Relaxed structures from a DFT study of an interstitial O2 molecule in amorphous In-Zn oxide (In:Zn = 1:5)

They can include metastable forms and reference structures, such as a clean host or a free molecule. Learned potentials proposed many of the starting structures, and made any amorphous part.

A periodic cell (In12O80Zn60, net moment 2 μB), relaxed in r2SCAN:
152
Lattice="12.1805 0 0 0 12.1805 0 0 0 12.1805" pbc="T T T"
Zn 1.139 11.991 0.236
O 4.884 10.484 0.262
O 9.476 1.402 0.378
O 0.913 1.791 0.736
Zn 4.987 2.752 0.756
Zn 9.012 9.105 0.939
Zn 6.613 10.829 0.942
O 8.716 7.149 1.097
O 4.284 0.958 1.236
Zn 7.734 1.087 1.164
In 1.226 4.189 1.245
O 11.184 3.928 1.324
O 1.06 6.304 1.265
Zn 10.704 6.946 1.271
In 11.091 1.801 1.438
Zn 2.948 6.714 1.367
O 11.049 8.963 1.425
Zn 7.712 4.497 1.483
O 6.775 2.71 1.56
O 3.344 3.597 1.616
O 4.128 8.221 1.611
O 1.762 10.835 1.637
Zn 0.905 9.047 1.689
Zn 3.599 10.135 1.659
O 6.109 5.69 1.762
Zn 2.671 1.752 2.008
O 7.331 9.312 1.961
Zn 7.045 7.353 2.222
O 9.528 11.433 2.602
O 6.813 12.07 2.597
Zn 4.657 4.716 2.777
Zn 4.941 0.185 3.008
O 10.859 6.36 3.109
Zn 10.794 10.032 3.103
Zn 10.494 4.418 3.161
O 8.535 4.191 3.303
O 3.369 6.022 3.303
Zn 0.659 6.34 3.325
O 1.646 8.188 3.317
Zn 7.129 2.611 3.444
O 1.059 4.297 3.362
O 10.97 1.914 3.477
O 3.871 10.744 3.486
Zn 3.737 7.951 3.562
Zn 1.891 11.265 3.582
O 1.945 1.122 3.657
In 7.903 10.504 3.652
Zn 9.691 0.565 4.006
O 7.436 6.936 4.124
O 0.179 10.413 4.119
O 5.759 3.848 4.159
Zn 9.428 7.128 4.158
O 9.437 9.102 4.263
In 0.546 2.645 4.483
Zn 7.232 5.096 4.622
O 8.077 1.639 4.812
Zn 2.565 5.138 4.91
O 4.848 0.583 4.971
O 11.052 4.031 5.169
O 4.563 8.421 5.208
In 1.01 8.62 5.266
Zn 4.757 10.512 5.262
O 0.973 6.386 5.365
Zn 6.495 8.059 5.413
O 6.761 10.098 5.351
O 2.691 3.165 5.641
O 9.995 11.795 5.617
In 2.834 0.962 5.685
In 9.374 3.006 5.739
Zn 4.683 3.534 5.734
O 2.07 11.145 5.794
Zn 6.519 0.993 5.891
In 12.07 11.489 5.965
O 0.514 1.358 6.103
O 9.982 6.892 6.064
O 4.157 5.416 6.189
Zn 9.795 8.973 6.172
O 7.995 4.425 6.418
In 11.665 5.541 6.546
Zn 3.81 7.304 6.633
O 11.724 9.307 6.576
O 5.604 2.402 7.04
O 2.208 8.367 6.995
O 7.155 7.472 7.111
Zn 6.954 10.306 7.323
Zn 2.84 10.22 7.363
O 4.685 10.822 7.365
O 7.208 0.099 7.505
In 9.307 0.036 7.557
O 9.952 2.164 7.56
In 8.667 6.136 7.584
Zn 11.95 2.172 7.735
Zn 2.416 3.236 7.663
O 0.573 4.005 7.727
O 3 1.202 7.798
O 9.122 9.94 7.8
Zn 7.006 3.391 7.887
Zn 4.916 0.678 8.043
O 11.393 11.769 7.997
Zn 4.785 5.133 8.079
O 10.63 5.658 8.413
Zn 11.106 9.925 8.352
O 4.45 7.045 8.478
Zn 1.036 8.351 8.607
O 3.365 4.251 8.949
O 6.667 5.151 8.858
O 1.624 10.344 8.889
Zn 2.026 0.149 9.146
In 6.386 7.436 9.099
O 6.706 9.535 9.129
O 0.582 1.452 9.42
Zn 4.944 10.296 9.4
Zn 0.23 4.814 9.492
Zn 9.558 2.428 9.614
O 7.602 2.517 9.552
O 1.278 6.65 9.624
O 8.598 7.297 9.637
O 9.363 0.39 9.73
O 11.507 8.688 9.671
Zn 8.585 9.382 9.672
O 4.437 2.329 9.764
Zn 10.569 7.019 9.814
Zn 11.417 0.102 9.862
Zn 3.183 7.147 9.91
O 5.321 12.161 9.86
Zn 7.199 0.588 10.007
O 3.843 8.993 10.334
O 11.008 3.411 10.391
Zn 6.925 4.025 10.575
O 3.672 2.042 10.692
Zn 2.184 9.914 10.764
Zn 3.285 4.461 10.855
Zn 0.551 2.502 10.984
O 2.49 11.846 11.026
O 1.385 4.211 11.281
O 6.271 7.33 11.262
O 9.383 9.823 11.368
O 5.222 4.033 11.499
Zn 8.177 6.694 11.491
Zn 0.794 6.862 11.536
Zn 11.425 9.558 11.539
O 11.015 6.342 11.595
O 11.582 11.562 11.618
Zn 4.335 12.168 11.618
O 3.489 6.28 11.676
Zn 9.421 11.814 11.661
Zn 10.273 4.482 11.823
O 8.308 4.726 11.807
O 7.401 12.038 11.846
Zn 4.92 8.586 11.947
O 1.089 8.797 11.904
Zn 5.36 5.853 12.17

A periodic cell (In12O80Zn60, net moment 2 μB), relaxed in HSE06:
152
Lattice="12.1805 0 0 0 12.1805 0 0 0 12.1805" pbc="T T T"
Zn 1.134 11.985 0.237
O 4.889 10.461 0.284
O 9.487 1.375 0.406
O 0.895 1.787 0.736
Zn 4.99 2.755 0.791
Zn 9.021 9.099 0.934
Zn 6.615 10.829 0.948
O 8.72 7.148 1.083
O 4.276 0.958 1.233
Zn 7.738 1.073 1.178
In 1.214 4.193 1.243
O 11.18 3.929 1.31
O 1.062 6.296 1.262
Zn 10.704 6.952 1.271
In 11.089 1.821 1.441
Zn 2.943 6.708 1.371
O 11.045 8.97 1.435
Zn 7.704 4.493 1.479
O 6.784 2.7 1.577
O 3.33 3.604 1.621
O 4.115 8.212 1.624
O 1.765 10.837 1.646
Zn 0.893 9.061 1.694
Zn 3.601 10.126 1.681
O 6.102 5.689 1.757
Zn 2.66 1.758 1.999
O 7.344 9.308 1.955
Zn 7.064 7.343 2.218
O 9.512 11.432 2.634
O 6.808 12.053 2.605
Zn 4.656 4.732 2.793
Zn 4.941 0.185 3.016
O 10.864 6.355 3.102
Zn 10.791 10.044 3.118
Zn 10.507 4.414 3.165
O 8.542 4.208 3.296
O 1.02 4.272 3.348
O 3.343 6.009 3.317
Zn 0.665 6.327 3.324
O 1.631 8.186 3.327
O 10.979 1.911 3.468
Zn 7.147 2.648 3.458
O 3.872 10.749 3.5
Zn 3.717 7.935 3.572
In 7.897 10.488 3.64
Zn 1.891 11.272 3.591
O 1.953 1.13 3.662
Zn 9.699 0.571 4.02
O 7.448 6.937 4.119
O 0.182 10.41 4.134
O 5.767 3.87 4.17
Zn 9.442 7.135 4.153
O 9.434 9.105 4.261
In 0.542 2.629 4.475
Zn 7.255 5.102 4.63
O 8.097 1.664 4.82
Zn 2.559 5.138 4.943
O 4.849 0.602 4.977
O 11.043 4.016 5.18
O 4.575 8.407 5.2
In 0.991 8.606 5.263
O 6.772 10.088 5.34
Zn 4.772 10.499 5.258
O 0.959 6.377 5.369
Zn 6.506 8.054 5.411
O 2.7 3.163 5.64
O 10.018 11.807 5.632
In 2.84 0.974 5.683
Zn 4.691 3.537 5.741
In 9.376 3.011 5.769
O 2.064 11.178 5.795
Zn 6.532 1.009 5.884
In 12.081 11.496 5.973
O 0.513 1.366 6.098
O 10.003 6.899 6.051
O 4.144 5.412 6.207
Zn 9.811 8.986 6.159
O 8.018 4.439 6.437
In 11.662 5.525 6.538
Zn 3.818 7.313 6.636
O 11.735 9.31 6.575
O 5.618 2.404 7.04
O 2.2 8.369 6.968
O 7.162 7.445 7.108
Zn 2.826 10.222 7.339
Zn 6.974 10.302 7.316
O 4.682 10.806 7.354
O 7.223 0.09 7.484
In 9.316 0.033 7.558
O 9.951 2.153 7.563
In 8.698 6.16 7.562
Zn 11.951 2.175 7.734
Zn 2.423 3.237 7.662
O 0.569 4.008 7.718
O 3.013 1.196 7.791
O 9.123 9.939 7.793
Zn 6.997 3.413 7.898
Zn 4.924 0.634 8.008
O 11.395 11.766 7.997
Zn 4.735 5.145 8.108
Zn 11.093 9.925 8.34
O 10.63 5.67 8.385
O 4.457 7.073 8.478
Zn 1.032 8.364 8.592
O 6.62 5.141 8.877
O 1.637 10.345 8.882
O 3.301 4.289 8.964
Zn 2.023 0.152 9.143
In 6.396 7.409 9.09
O 6.707 9.504 9.11
O 0.585 1.456 9.421
Zn 4.96 10.283 9.389
Zn 0.318 4.825 9.482
Zn 9.548 2.425 9.605
O 7.595 2.518 9.557
O 1.283 6.676 9.631
O 8.601 7.282 9.625
O 9.363 0.388 9.724
O 11.501 8.691 9.658
Zn 8.578 9.361 9.668
O 4.466 2.314 9.78
Zn 10.579 7.012 9.802
Zn 11.414 0.115 9.856
Zn 3.193 7.16 9.913
O 5.314 12.157 9.856
Zn 7.191 0.595 10.021
O 3.842 9.004 10.341
O 10.998 3.407 10.383
O 3.639 2.056 10.609
Zn 6.916 4.022 10.58
Zn 2.187 9.924 10.759
Zn 3.277 4.481 10.864
Zn 0.518 2.507 10.989
O 2.491 11.855 11.03
O 6.266 7.318 11.25
O 1.376 4.207 11.29
O 9.375 9.821 11.361
O 5.209 4.012 11.51
Zn 8.17 6.684 11.483
Zn 0.785 6.887 11.541
Zn 11.419 9.563 11.527
O 11.015 6.351 11.589
O 11.586 11.558 11.603
Zn 4.335 12.126 11.632
O 3.497 6.291 11.681
Zn 9.42 11.812 11.652
Zn 10.278 4.492 11.803
O 8.305 4.723 11.806
O 1.083 8.814 11.906
O 7.399 12.04 11.851
Zn 4.904 8.568 11.951
Zn 5.363 5.839 12.161

A periodic cell (In12O80Zn60, charge -1, net moment 1 μB), relaxed in r2SCAN:
152
Lattice="12.1805 0 0 0 12.1805 0 0 0 12.1805" pbc="T T T"
O 4.875 10.499 0.289
Zn 1.16 12.001 0.272
O 9.419 1.38 0.375
Zn 4.937 2.691 0.718
O 0.834 1.789 0.786
Zn 6.619 10.855 0.939
Zn 9.025 9.103 0.952
Zn 7.64 1.119 1.083
O 8.723 7.156 1.099
In 1.193 4.147 1.234
O 11.134 3.896 1.335
O 1.034 6.271 1.27
Zn 2.924 6.672 1.305
Zn 10.715 6.935 1.276
O 4.274 0.911 1.372
O 11.067 8.954 1.435
In 11.02 1.764 1.471
Zn 7.663 4.446 1.522
O 6.707 2.694 1.625
O 3.318 3.585 1.63
O 4.067 8.212 1.572
Zn 0.944 9.02 1.682
Zn 3.641 10.165 1.732
O 1.782 10.821 1.68
O 6.088 5.691 1.767
O 7.323 9.312 1.947
Zn 2.66 1.737 2.043
Zn 7.055 7.34 2.213
O 9.555 11.428 2.625
O 6.827 12.069 2.597
Zn 4.642 4.668 2.762
Zn 4.975 0.255 3.12
O 10.851 6.337 3.114
Zn 10.821 10.031 3.117
Zn 10.485 4.392 3.175
O 8.527 4.114 3.327
O 0.995 4.252 3.345
O 3.316 5.95 3.273
Zn 0.659 6.293 3.315
O 1.641 8.15 3.319
O 10.91 1.903 3.517
Zn 7.056 2.504 3.517
Zn 3.709 7.85 3.514
In 7.909 10.494 3.641
O 3.915 10.78 3.571
Zn 1.903 11.269 3.624
O 1.923 1.106 3.701
Zn 9.628 0.551 4.055
O 7.467 6.903 4.11
O 5.75 3.856 4.173
Zn 9.445 7.116 4.173
O 0.205 10.375 4.155
O 9.455 9.087 4.258
In 0.526 2.613 4.499
Zn 7.247 5.062 4.602
O 8.009 1.586 4.921
Zn 2.547 5.115 4.919
O 4.846 0.903 4.989
O 4.593 8.245 5.133
O 11.04 4.022 5.195
In 0.989 8.564 5.264
O 6.778 10.049 5.323
Zn 4.742 10.278 5.255
O 0.937 6.345 5.364
Zn 6.531 8.01 5.402
O 2.628 3.17 5.644
O 10.02 11.728 5.62
In 9.358 2.977 5.716
Zn 4.655 3.476 5.708
In 2.849 0.965 5.759
O 2.083 11.166 5.834
In 12.095 11.463 5.996
O 0.478 1.347 6.132
O 9.949 6.894 6.096
Zn 6.354 0.963 6.191
O 4.102 5.356 6.236
Zn 9.791 8.985 6.172
O 8.032 4.451 6.41
In 11.619 5.54 6.564
O 11.733 9.265 6.608
Zn 3.822 7.259 6.65
O 2.21 8.319 6.962
O 5.574 2.549 7.197
O 7.126 7.528 7.151
O 4.735 10.406 7.234
Zn 6.896 10.26 7.325
Zn 2.841 10.175 7.364
In 9.334 0.004 7.544
O 7.261 0.038 7.608
O 9.933 2.146 7.558
Zn 2.332 3.323 7.644
In 8.623 6.165 7.636
Zn 11.93 2.146 7.769
O 0.526 4.02 7.772
O 9.122 9.908 7.816
O 2.885 1.256 7.862
Zn 7.123 3.45 7.883
O 11.406 11.735 8.022
Zn 4.832 5.051 8.091
Zn 11.083 9.896 8.374
O 10.609 5.686 8.451
O 4.432 6.927 8.509
Zn 1.027 8.338 8.586
Zn 4.537 1.791 8.781
O 3.661 3.81 8.94
O 6.756 5.198 8.868
O 1.633 10.309 8.879
In 6.33 7.49 9.134
Zn 1.985 0.124 9.182
O 6.679 9.581 9.207
Zn 4.893 10.415 9.261
O 0.523 1.43 9.461
O 7.576 2.498 9.538
Zn 0.067 4.805 9.53
Zn 9.524 2.371 9.633
O 1.289 6.653 9.576
O 5.206 0.092 9.707
O 9.365 0.354 9.727
O 8.571 7.331 9.674
O 11.513 8.697 9.715
Zn 8.558 9.407 9.698
Zn 7.127 0.505 9.81
Zn 11.394 0.065 9.906
Zn 10.532 7.062 9.852
Zn 3.171 7.168 9.933
O 3.887 9.009 10.283
O 10.94 3.38 10.412
Zn 6.933 4.009 10.581
Zn 3.234 4.35 10.768
Zn 2.194 9.863 10.765
O 4.102 1.85 10.895
Zn 0.553 2.518 10.999
O 2.47 11.776 11.043
O 2.907 2.354 11.249
O 1.233 4.337 11.248
O 6.238 7.322 11.291
O 9.374 9.843 11.39
O 5.249 4.02 11.492
Zn 8.143 6.677 11.51
Zn 0.794 6.777 11.507
O 3.45 6.177 11.628
O 10.993 6.325 11.598
Zn 11.446 9.563 11.575
Zn 9.345 11.816 11.645
Zn 4.335 12.146 11.608
O 11.591 11.551 11.669
O 7.307 12.063 11.763
Zn 10.237 4.465 11.85
O 8.282 4.715 11.851
Zn 4.922 8.629 11.929
O 1.111 8.735 11.908
Zn 5.324 5.822 12.165

A periodic cell (In12O80Zn60, charge -1, net moment 1 μB), relaxed in HSE06:
152
Lattice="12.1805 0 0 0 12.1805 0 0 0 12.1805" pbc="T T T"
O 4.875 10.488 0.301
Zn 1.145 11.995 0.271
O 9.435 1.353 0.41
O 0.816 1.789 0.783
Zn 4.946 2.71 0.771
Zn 9.03 9.097 0.946
Zn 6.613 10.854 0.947
Zn 7.654 1.098 1.109
O 8.728 7.153 1.085
In 1.18 4.158 1.224
O 11.125 3.905 1.317
O 1.034 6.269 1.264
Zn 2.918 6.672 1.298
Zn 10.716 6.941 1.276
O 4.271 0.925 1.379
O 11.061 8.96 1.445
In 11.021 1.796 1.479
Zn 7.655 4.447 1.519
O 6.727 2.683 1.64
O 3.301 3.602 1.641
O 4.05 8.21 1.579
Zn 0.93 9.029 1.683
Zn 3.635 10.164 1.739
O 1.776 10.822 1.686
O 6.077 5.694 1.761
O 7.332 9.305 1.942
Zn 2.656 1.753 2.044
Zn 7.075 7.328 2.212
O 6.821 12.048 2.608
O 9.534 11.417 2.656
Zn 4.636 4.698 2.781
Zn 4.973 0.251 3.125
O 10.857 6.338 3.112
Zn 10.813 10.033 3.136
Zn 10.505 4.393 3.18
O 8.537 4.134 3.32
O 0.937 4.23 3.32
O 3.281 5.943 3.294
Zn 0.668 6.281 3.313
O 1.623 8.151 3.329
O 10.917 1.904 3.512
Zn 7.078 2.552 3.531
Zn 3.685 7.841 3.518
In 7.901 10.473 3.631
O 3.913 10.779 3.578
Zn 1.899 11.274 3.627
O 1.924 1.112 3.703
Zn 9.635 0.553 4.062
O 7.48 6.904 4.107
O 5.758 3.887 4.182
Zn 9.46 7.119 4.179
O 0.204 10.372 4.168
O 9.45 9.086 4.269
In 0.525 2.603 4.491
Zn 7.275 5.068 4.614
O 8.03 1.613 4.922
O 4.84 0.934 4.985
Zn 2.542 5.129 4.962
O 4.605 8.224 5.123
O 11.036 4.009 5.21
Zn 4.751 10.248 5.246
In 0.971 8.554 5.261
O 6.784 10.037 5.312
O 0.921 6.338 5.371
Zn 6.546 8.004 5.403
O 2.627 3.172 5.635
O 10.043 11.748 5.633
In 2.851 0.974 5.748
In 9.369 2.974 5.743
Zn 4.656 3.478 5.704
O 2.077 11.193 5.829
In 12.102 11.471 5.998
O 0.478 1.354 6.123
O 9.961 6.889 6.102
Zn 6.367 0.982 6.174
Zn 9.802 8.985 6.176
O 4.089 5.351 6.26
O 8.058 4.451 6.427
In 11.615 5.525 6.561
O 11.743 9.264 6.605
Zn 3.835 7.266 6.657
O 2.208 8.319 6.933
O 7.131 7.491 7.148
O 5.584 2.558 7.19
O 4.728 10.4 7.224
Zn 2.83 10.175 7.335
Zn 6.883 10.283 7.317
In 9.344 12.177 7.546
O 7.282 0.041 7.575
O 9.94 2.134 7.562
Zn 2.336 3.318 7.638
In 8.639 6.167 7.633
O 2.884 1.25 7.845
Zn 11.939 2.143 7.766
O 0.529 4.022 7.768
O 9.136 9.912 7.816
Zn 7.119 3.462 7.892
O 11.417 11.741 8.02
Zn 4.818 5.055 8.11
O 10.615 5.691 8.438
Zn 11.09 9.903 8.362
O 4.443 6.937 8.514
Zn 1.031 8.341 8.57
Zn 4.546 1.767 8.748
O 3.654 3.801 8.946
O 6.746 5.192 8.876
O 1.646 10.306 8.867
In 6.341 7.476 9.124
Zn 1.977 0.123 9.179
O 6.68 9.558 9.182
Zn 4.905 10.413 9.252
O 0.53 1.441 9.47
O 7.574 2.495 9.537
Zn 0.075 4.807 9.523
Zn 9.518 2.365 9.615
O 1.302 6.669 9.575
O 5.218 0.092 9.699
O 9.369 0.349 9.723
O 8.574 7.319 9.661
O 11.515 8.701 9.7
Zn 8.554 9.396 9.686
Zn 7.129 0.511 9.834
Zn 10.536 7.069 9.84
Zn 11.394 0.081 9.901
Zn 3.184 7.177 9.94
O 3.886 9.017 10.288
O 10.922 3.383 10.401
Zn 6.931 3.996 10.586
Zn 3.231 4.355 10.766
Zn 2.191 9.866 10.757
O 4.03 1.816 10.867
Zn 0.507 2.53 11.013
O 2.455 11.774 11.044
O 1.218 4.336 11.246
O 2.938 2.365 11.304
O 6.232 7.315 11.277
O 9.368 9.833 11.381
O 5.255 3.991 11.507
Zn 8.134 6.671 11.502
Zn 0.788 6.791 11.5
O 3.456 6.173 11.628
O 10.992 6.335 11.589
Zn 11.44 9.561 11.564
Zn 9.354 11.811 11.643
Zn 4.325 12.128 11.611
O 11.586 11.542 11.652
Zn 10.233 4.479 11.834
O 8.276 4.716 11.849
O 7.321 12.058 11.777
Zn 4.912 8.62 11.931
O 1.105 8.742 11.908
Zn 5.329 5.804 12.148

A periodic cell (In12O80Zn60, charge -2), relaxed in r2SCAN:
152
Lattice="12.1805 0 0 0 12.1805 0 0 0 12.1805" pbc="T T T"
O 4.85 10.527 0.108
Zn 1.176 12.154 0.289
O 9.351 1.433 0.396
O 4.772 1.074 0.634
O 0.669 1.859 0.644
Zn 5.046 2.978 0.771
Zn 9.013 9.177 0.879
Zn 6.536 10.936 0.862
O 8.752 7.212 1.031
Zn 7.54 1.159 1.072
In 1.23 4.033 1.118
O 11.105 3.954 1.249
O 1.119 6.176 1.162
Zn 10.726 6.999 1.219
Zn 2.972 6.684 1.252
O 11.046 9.026 1.358
In 10.929 1.853 1.514
O 4.025 8.273 1.495
O 3.811 0.556 1.638
O 3.408 3.7 1.612
Zn 7.791 4.479 1.625
Zn 0.91 9.081 1.64
Zn 3.624 10.375 1.581
O 1.707 10.854 1.597
O 6.776 2.8 1.684
O 6.138 5.738 1.657
O 7.285 9.352 1.821
Zn 7.067 7.396 2.123
O 9.463 11.463 2.552
O 6.699 12.021 2.582
Zn 3.134 2.129 2.712
Zn 4.721 4.97 2.834
O 10.988 6.473 3.049
Zn 10.796 10.125 3.034
Zn 10.715 4.526 3.137
O 0.885 4.178 3.197
Zn 0.82 6.29 3.213
O 3.239 6.067 3.304
O 1.59 8.212 3.264
Zn 4.954 0.094 3.438
O 8.759 4.278 3.372
Zn 3.651 8.094 3.445
O 3.809 10.55 3.528
Zn 1.886 11.257 3.545
O 10.844 1.89 3.573
Zn 6.562 2.506 3.603
In 7.842 10.458 3.571
O 1.901 1.075 3.772
O 4.661 2.041 3.933
Zn 9.476 0.55 4.01
O 7.537 7.044 4.006
Zn 9.526 7.182 4.076
O 0.168 10.44 4.082
O 5.88 4.302 4.218
O 9.465 9.144 4.158
In 0.527 2.618 4.521
Zn 7.48 5.218 4.601
O 7.871 1.634 4.837
Zn 2.56 5.208 5.007
O 4.577 8.204 5.115
O 11.112 4.05 5.185
In 0.974 8.605 5.225
O 0.934 6.367 5.294
O 6.825 9.992 5.325
Zn 6.516 7.988 5.353
Zn 4.746 10.224 5.362
O 4.823 0.007 5.517
In 9.346 3.022 5.454
Zn 4.623 3.489 5.48
O 2.526 3.203 5.586
O 9.945 11.732 5.567
In 2.885 0.889 5.719
O 2.013 11.092 5.859
In 12.044 11.488 5.931
O 9.943 6.934 6.019
O 0.435 1.336 6.133
Zn 9.735 9.048 6.075
Zn 6.396 0.898 6.175
O 4.036 5.326 6.312
O 8.138 4.498 6.381
In 11.624 5.588 6.519
O 11.675 9.29 6.506
Zn 3.838 7.291 6.683
O 5.599 2.561 6.988
O 2.142 8.266 6.969
O 7.118 7.54 7.121
Zn 6.914 10.198 7.331
O 9.877 2.183 7.393
O 4.726 9.967 7.392
Zn 2.82 10.131 7.355
In 9.324 0.034 7.501
Zn 2.326 3.301 7.581
In 8.654 6.211 7.597
Zn 11.86 2.233 7.679
Zn 7.136 3.474 7.735
O 0.552 4.066 7.74
O 7.258 12.172 7.666
O 2.855 1.26 7.783
O 9.09 9.89 7.772
O 11.363 11.694 7.97
Zn 4.829 4.993 8.088
Zn 11.056 9.847 8.289
O 10.632 5.747 8.394
Zn 4.58 1.785 8.538
O 4.416 6.862 8.535
Zn 1.032 8.332 8.609
O 6.753 5.197 8.806
O 3.72 3.627 8.926
O 1.614 10.331 8.877
Zn 1.901 0.148 9.067
In 6.311 7.509 9.085
O 0.46 1.469 9.341
O 6.694 9.595 9.27
Zn 4.905 10.413 9.278
O 7.574 2.533 9.41
Zn 9.533 2.446 9.463
Zn 0.158 4.835 9.503
O 5.156 0.246 9.593
O 1.285 6.622 9.609
O 8.578 7.337 9.641
O 9.396 0.449 9.681
O 11.522 8.704 9.673
Zn 8.573 9.419 9.679
Zn 11.391 0.048 9.832
Zn 7.15 0.549 9.758
Zn 10.54 7.068 9.828
Zn 3.168 7.178 9.953
O 10.913 3.484 10.308
O 3.825 9.018 10.284
Zn 6.995 4.029 10.493
Zn 3.318 4.288 10.715
Zn 2.184 9.975 10.765
Zn 0.357 2.457 10.941
O 2.428 11.944 10.963
O 1.427 4.082 11.136
O 6.233 7.333 11.235
O 5.239 3.965 11.323
O 9.396 9.921 11.33
Zn 4.32 12.172 11.311
Zn 8.131 6.697 11.473
Zn 0.793 6.86 11.513
Zn 11.453 9.639 11.524
O 3.494 6.127 11.585
O 11.021 6.338 11.563
O 11.612 11.606 11.607
Zn 9.353 11.908 11.61
O 7.317 12.114 11.693
Zn 10.196 4.498 11.797
O 8.245 4.738 11.847
Zn 4.91 8.625 11.907
O 1.106 8.788 11.867
Zn 5.369 5.79 12.06

A periodic cell (In12O80Zn60, charge -2), relaxed in HSE06:
152
Lattice="12.1805 0 0 0 12.1805 0 0 0 12.1805" pbc="T T T"
O 4.848 10.522 0.119
Zn 1.176 12.151 0.286
O 9.369 1.409 0.423
O 4.735 1.078 0.64
O 0.672 1.863 0.641
Zn 5.048 2.973 0.778
Zn 9.015 9.175 0.875
Zn 6.531 10.939 0.867
O 8.751 7.214 1.017
Zn 7.558 1.148 1.094
In 1.234 4.035 1.125
O 11.112 3.955 1.242
O 1.118 6.168 1.165
Zn 10.72 7.003 1.218
Zn 2.969 6.676 1.26
O 11.041 9.026 1.368
In 10.947 1.868 1.5
O 4.012 8.272 1.5
O 3.814 0.571 1.634
O 3.406 3.704 1.615
Zn 7.781 4.478 1.613
Zn 0.903 9.088 1.642
Zn 3.622 10.369 1.593
O 1.705 10.854 1.602
O 6.782 2.796 1.681
O 6.135 5.743 1.655
O 7.293 9.353 1.822
Zn 7.086 7.391 2.13
O 9.447 11.455 2.583
O 6.7 12.014 2.586
Zn 3.148 2.134 2.727
Zn 4.73 4.977 2.844
O 10.976 6.454 3.043
Zn 10.788 10.125 3.05
Zn 10.702 4.507 3.136
O 0.885 4.16 3.2
Zn 0.804 6.286 3.21
O 3.235 6.061 3.306
O 1.577 8.209 3.276
Zn 4.954 0.108 3.435
O 8.749 4.276 3.366
O 10.87 1.885 3.544
Zn 3.639 8.082 3.451
O 3.811 10.565 3.534
Zn 1.884 11.26 3.549
Zn 6.583 2.537 3.605
In 7.837 10.452 3.564
O 1.915 1.076 3.786
O 4.691 2.055 3.923
Zn 9.499 0.563 4.015
O 7.542 7.041 4.012
Zn 9.532 7.185 4.08
O 0.168 10.435 4.091
O 5.88 4.319 4.237
O 9.455 9.143 4.164
In 0.526 2.599 4.509
Zn 7.493 5.214 4.605
O 7.892 1.656 4.846
Zn 2.542 5.195 5
O 4.582 8.202 5.112
O 11.102 4.027 5.189
In 0.956 8.592 5.223
O 0.915 6.359 5.294
O 6.828 9.997 5.315
Zn 6.519 7.995 5.354
Zn 4.749 10.234 5.353
O 4.816 0.028 5.516
In 9.344 3.023 5.495
Zn 4.627 3.482 5.485
O 2.533 3.185 5.578
O 9.961 11.749 5.577
In 2.878 0.882 5.726
O 2.004 11.107 5.862
In 12.048 11.487 5.933
O 9.957 6.929 6.017
O 0.425 1.335 6.12
Zn 9.742 9.053 6.073
Zn 6.393 0.908 6.178
O 4.001 5.318 6.32
O 8.155 4.505 6.401
In 11.619 5.567 6.506
O 11.678 9.291 6.499
Zn 3.83 7.288 6.673
O 2.129 8.263 6.948
O 5.603 2.567 6.999
O 7.127 7.514 7.116
Zn 2.805 10.121 7.34
Zn 6.909 10.216 7.326
O 9.884 2.175 7.403
O 4.715 9.992 7.379
In 9.332 0.031 7.504
Zn 2.333 3.306 7.569
In 8.674 6.224 7.585
Zn 11.872 2.223 7.677
O 0.552 4.065 7.731
O 7.275 12.177 7.658
O 2.851 1.258 7.78
Zn 7.127 3.494 7.75
O 9.095 9.894 7.77
O 11.365 11.697 7.967
Zn 4.804 5.002 8.094
Zn 11.057 9.852 8.277
O 10.64 5.755 8.374
Zn 4.57 1.784 8.538
O 4.421 6.878 8.527
Zn 1.03 8.331 8.604
O 6.729 5.195 8.814
O 3.709 3.629 8.934
O 1.616 10.326 8.872
Zn 1.9 0.148 9.072
In 6.32 7.488 9.072
O 6.69 9.569 9.246
O 0.46 1.468 9.349
Zn 4.91 10.4 9.268
O 7.579 2.54 9.417
Zn 9.535 2.443 9.458
Zn 0.166 4.839 9.491
O 5.156 0.244 9.598
O 1.292 6.63 9.611
O 8.583 7.323 9.628
O 9.399 0.447 9.678
O 11.517 8.708 9.66
Zn 8.565 9.404 9.67
Zn 11.386 0.057 9.83
Zn 7.146 0.562 9.768
Zn 10.546 7.07 9.82
Zn 3.182 7.18 9.954
O 10.916 3.488 10.301
O 3.82 9.024 10.285
Zn 6.986 4.027 10.496
Zn 3.32 4.285 10.73
Zn 2.18 9.975 10.76
Zn 0.366 2.473 10.939
O 2.429 11.94 10.962
O 1.43 4.09 11.152
O 6.228 7.33 11.219
O 5.238 3.966 11.335
O 9.389 9.915 11.322
Zn 4.321 12.162 11.317
Zn 8.12 6.692 11.466
Zn 0.794 6.863 11.515
Zn 11.447 9.639 11.52
O 3.495 6.134 11.589
O 11.024 6.344 11.556
O 11.615 11.6 11.599
Zn 9.35 11.905 11.603
O 7.32 12.118 11.702
Zn 10.207 4.506 11.787
O 8.251 4.738 11.839
Zn 4.896 8.622 11.907
O 1.098 8.79 11.867
Zn 5.368 5.793 12.058
